Relaxed structures: P63/mmc Mg(0001) on Pbcn Mo2C(010)

6 cells of Mg(0001) on 2 of Mo2C(010), with [1-100] along [001]; the film is strained by +0.2% and −4.3% in the plane and +1.0% along its normal. The learned potential PET-MAD placed the film on the substrate, for up to three pairs of terminations. DFT then relaxed up to 6 Å on each side of the interface, with the rest of the substrate held and the rest of the film rigid, and the same atoms of each slab alone.

The interface (C16Mg30Mo32), relaxed in r2SCAN+rVV10:
78
Lattice="0 5.2073 0 -9.4419 0 0 0 0 38.4" pbc="T T F"
C -7.083 3.9 7.462
C -2.362 3.9 7.462
Mo -5.833 0.239 7.795
Mo -1.112 0.239 7.795
Mo -8.335 2.352 7.797
Mo -3.614 2.352 7.797
C -7.082 1.297 8.993
C -2.361 1.297 8.993
Mo -5.819 3.008 9.009
Mo -1.098 3.008 9.009
Mo -8.344 4.793 9.009
Mo -3.623 4.793 9.009
Mo -5.933 0.425 10.585
Mo -1.212 0.425 10.585
Mo -8.231 2.175 10.584
Mo -3.51 2.175 10.584
C -4.721 3.903 10.594
C 0 3.903 10.594
C -4.721 1.301 12.053
C 0 1.301 12.053
Mo -5.929 3.016 12.051
Mo -1.208 3.016 12.051
Mo -8.236 4.793 12.054
Mo -3.515 4.793 12.054
Mo -5.874 0.418 13.596
Mo -1.155 0.417 13.594
Mo -8.289 2.186 13.594
Mo -3.569 2.184 13.595
C -7.082 3.905 13.599
C -2.361 3.903 13.6
Mo -5.852 3.019 15.045
Mo -1.132 3.015 15.043
Mo -8.31 4.794 15.044
Mo -3.592 4.79 15.045
C -7.082 1.303 15.081
C -2.362 1.3 15.081
Mo -5.944 0.409 16.616
Mo -1.226 0.412 16.617
Mo -8.218 2.191 16.616
Mo -3.499 2.193 16.617
C -0.001 3.906 16.641
C -4.721 3.904 16.652
Mo -5.947 2.906 17.965
Mo -1.22 2.914 17.958
Mo -8.225 4.899 17.958
Mo -3.497 4.903 17.965
C -4.722 1.301 18.145
C -0.002 1.302 18.14
Mg -5.912 0.153 19.603
Mg -1.175 0.19 19.62
Mg -8.276 2.421 19.617
Mg -3.527 2.445 19.607
Mg -5.904 2.722 21.284
Mg -3.544 5.073 21.308
Mg -1.191 2.856 21.376
Mg -8.253 4.973 21.359
Mg -1.247 0.271 23.194
Mg -8.168 2.373 23.184
Mg -3.594 2.639 23.183
Mg -5.886 5.117 23.192
Mg -9.365 1.321 25.797
Mg -6.218 1.321 25.797
Mg -3.071 1.321 25.797
Mg -7.792 3.924 25.797
Mg -4.644 3.924 25.797
Mg -1.497 3.924 25.797
Mg -7.79 2.119 28.414
Mg -4.643 2.119 28.414
Mg -1.496 2.119 28.414
Mg -9.364 4.723 28.414
Mg -6.217 4.723 28.414
Mg -3.07 4.723 28.414
Mg -9.365 1.327 31.053
Mg -6.218 1.327 31.053
Mg -3.071 1.327 31.053
Mg -7.792 3.931 31.053
Mg -4.644 3.931 31.053
Mg -1.497 3.931 31.053

The strained slab of P63/mmc Mg(0001) alone (Mg30), relaxed in r2SCAN+rVV10:
30
Lattice="0 5.2073 0 -9.4419 0 0 0 0 24" pbc="T T F"
Mg -6.231 1.335 6.747
Mg -7.804 3.938 6.747
Mg -4.659 3.938 6.749
Mg -1.51 3.939 6.746
Mg -9.38 1.335 6.754
Mg -3.084 1.335 6.75
Mg -7.803 2.087 9.387
Mg -4.657 2.09 9.386
Mg -1.51 2.09 9.389
Mg -9.377 4.69 9.384
Mg -6.229 4.692 9.386
Mg -3.083 4.693 9.385
Mg -9.379 1.314 11.998
Mg -6.232 1.314 11.998
Mg -3.085 1.314 11.998
Mg -7.806 3.918 11.998
Mg -4.658 3.918 11.998
Mg -1.511 3.918 11.998
Mg -7.804 2.113 14.615
Mg -4.657 2.113 14.615
Mg -1.51 2.113 14.615
Mg -9.378 4.717 14.615
Mg -6.231 4.717 14.615
Mg -3.083 4.717 14.615
Mg -9.379 1.321 17.254
Mg -6.232 1.321 17.254
Mg -3.085 1.321 17.254
Mg -7.806 3.924 17.254
Mg -4.658 3.924 17.254
Mg -1.511 3.924 17.254

The interface (C16Mg30Mo32), relaxed in r2SCAN+rVV10:
78
Lattice="0 5.2073 0 -9.4419 0 0 0 0 38.4" pbc="T T F"
C -7.083 1.304 7.543
C -2.362 1.304 7.543
Mo -6.102 3.021 7.764
Mo -1.381 3.021 7.764
Mo -8.051 4.79 7.765
Mo -3.33 4.79 7.765
Mo -5.931 0.409 9.136
Mo -1.21 0.409 9.136
Mo -8.233 2.192 9.137
Mo -3.513 2.192 9.137
C -9.44 3.905 9.072
C -4.719 3.905 9.072
C -4.721 1.301 10.618
C -0.001 1.301 10.618
Mo -5.919 3.012 10.591
Mo -1.198 3.012 10.591
Mo -8.246 4.797 10.593
Mo -3.526 4.797 10.593
Mo -5.875 0.409 12.136
Mo -1.155 0.409 12.136
Mo -8.287 2.193 12.137
Mo -3.566 2.193 12.137
C -7.081 3.904 12.129
C -2.36 3.904 12.129
C -7.077 1.298 13.614
C -2.363 1.301 13.614
Mo -5.882 3.01 13.622
Mo -1.167 3.01 13.62
Mo -8.281 4.8 13.617
Mo -3.554 4.793 13.623
C -4.712 3.901 15.116
C -0.007 3.903 15.11
Mo -5.931 0.409 15.179
Mo -1.222 0.417 15.183
Mo -8.225 2.191 15.168
Mo -3.503 2.173 15.191
Mo -5.899 3.027 16.603
Mo -1.198 3.033 16.598
Mo -8.253 4.78 16.588
Mo -3.52 4.758 16.609
C -4.716 1.291 16.727
C -0.007 1.297 16.701
Mo -8.074 2.16 18.026
Mo -6.098 0.453 18.071
Mo -1.342 0.478 18.112
Mo -3.348 2.077 18.125
C -7.092 3.916 18.155
C -2.35 3.883 18.213
Mg -0.734 3.421 19.681
Mg -3.937 4.317 19.68
Mg -6.995 3.787 20.292
Mg -8.684 0.969 20.477
Mg -5.281 1.492 20.562
Mg -2.274 1.227 20.773
Mg -2.279 3.878 22.764
Mg -8.613 3.895 22.895
Mg -5.373 3.895 22.887
Mg -6.994 1.288 23.106
Mg -0.683 1.298 23.233
Mg -3.854 1.274 23.251
Mg -8.558 0.518 25.686
Mg -5.411 0.518 25.686
Mg -2.263 0.518 25.686
Mg -6.984 3.121 25.686
Mg -3.837 3.121 25.686
Mg -0.69 3.121 25.686
Mg -6.983 1.317 28.304
Mg -3.836 1.317 28.304
Mg -0.688 1.317 28.304
Mg -8.557 3.92 28.304
Mg -5.409 3.92 28.304
Mg -2.262 3.92 28.304
Mg -8.558 0.524 30.943
Mg -5.41 0.524 30.943
Mg -2.263 0.524 30.943
Mg -6.984 3.128 30.943
Mg -3.837 3.128 30.943
Mg -0.69 3.128 30.943
